Relaxed crystal structures

HfW2C3 (P-3m1), relaxed in r2SCAN:
{"group": "P-3m1", "cell": {"a": 3.135, "c": 7.724}, "sites": [["Hf", "1a", 0, 0, 0], ["W", "2d", "1/3", "2/3", 0.3379], ["C", "1b", 0, 0, 0.5], ["C", "2d", "1/3", "2/3", 0.8213]]}

TaW5B2H (Amm2), relaxed in r2SCAN:
{"group": "Amm2", "cell": {"a": 3.163, "b": 3.209, "c": 21.554}, "sites": [["Ta", "2a", 0, 0, 0], ["H", "2b", 0.5, 0, 0.0509], ["W", "2b", 0.5, 0, 0.5895], ["W", "2a", 0, 0, 0.1617], ["W", "2b", 0.5, 0, 0.7353], ["W", "2a", 0, 0, 0.305], ["W", "2b", 0.5, 0, 0.884], ["B", "2a", 0, 0, 0.4179], ["B", "2b", 0.5, 0, 0.4629]]}

Ta4W3BH (Amm2), relaxed in r2SCAN:
{"group": "Amm2", "cell": {"a": 3.185, "b": 3.243, "c": 25.256}, "sites": [["Ta", "2a", 0, 0, 0], ["H", "2a", 0, 0, 0.5381], ["Ta", "2b", 0.5, 0, 0.5846], ["W", "2a", 0, 0, 0.146], ["Ta", "2b", 0.5, 0, 0.7101], ["W", "2a", 0, 0, 0.2765], ["W", "2b", 0.5, 0, 0.8351], ["Ta", "2a", 0, 0, 0.4037], ["B", "2b", 0.5, 0, 0.9298]]}

TaW5B2H (Cm), no spin, relaxed in r2SCAN:
{"group": "Cm", "cell": {"a": 21.498, "b": 3.208, "c": 3.165, "beta": 90.09}, "sites": [["Ta", "2a", 0, 0, 0], ["H", "2a", 0.083, 0, 0.2273], ["W", "2a", 0.5857, 0, 0.5086], ["W", "2a", 0.1636, 0, 0.0002], ["W", "2a", 0.7351, 0, 0.4989], ["W", "2a", 0.3059, 0, -0.001], ["W", "2a", 0.8846, 0, 0.4994], ["B", "2a", 0.4185, 0, -0.0001], ["B", "2a", 0.4658, 0, 0.4999]]}

W5B4 (P-4m2), relaxed in r2SCAN:
{"group": "P-4m2", "cell": {"a": 3.123, "c": 10.119}, "sites": [["W", "1a", 0, 0, 0], ["W", "2f", 0.5, 0.5, 0.1681], ["W", "2g", 0, 0.5, 0.4121], ["B", "2e", 0, 0, 0.2393], ["B", "2g", 0, 0.5, 0.658]]}
